Relaxed crystal structures

Sr2Ir (I4/mcm), relaxed in PBE:
{"group": "I4/mcm", "cell": {"a": 7.455, "c": 6.556}, "sites": [["Ir", "4a", 0, 0, 0.25], ["Sr", "8h", 0.1873, 0.6873, 0]]}

Y2Co (I4/mcm), relaxed in PBE:
{"group": "I4/mcm", "cell": {"a": 6.752, "c": 6.158}, "sites": [["Co", "4a", 0, 0, 0.25], ["Y", "8h", 0.1823, 0.6823, 0]]}
